Relaxed crystal structures

LiRu2B2 (P4/mbm), relaxed in r2SCAN:
{"group": "P4/mbm", "cell": {"a": 5.774, "c": 2.87}, "sites": [["Li", "2a", 0, 0, 0], ["Ru", "4h", 0.1708, 0.6708, 0.5], ["B", "4g", 0.3816, 0.8816, 0]]}

LiRu2B2 (Cmmm), relaxed in r2SCAN:
{"group": "Cmmm", "cell": {"a": 2.973, "b": 11.421, "c": 2.909}, "sites": [["Li", "2a", 0, 0, 0], ["Ru", "4j", 0, 0.3602, 0.5], ["B", "4i", 0, 0.202, 0]]}

LaRu3B2 (P6/mmm), relaxed in LDA:
{"group": "P6/mmm", "cell": {"a": 5.516, "c": 2.968}, "sites": [["La", "1a", 0, 0, 0], ["Ru", "3g", 0.5, 0, 0.5], ["B", "2c", "1/3", "2/3", 0]]}
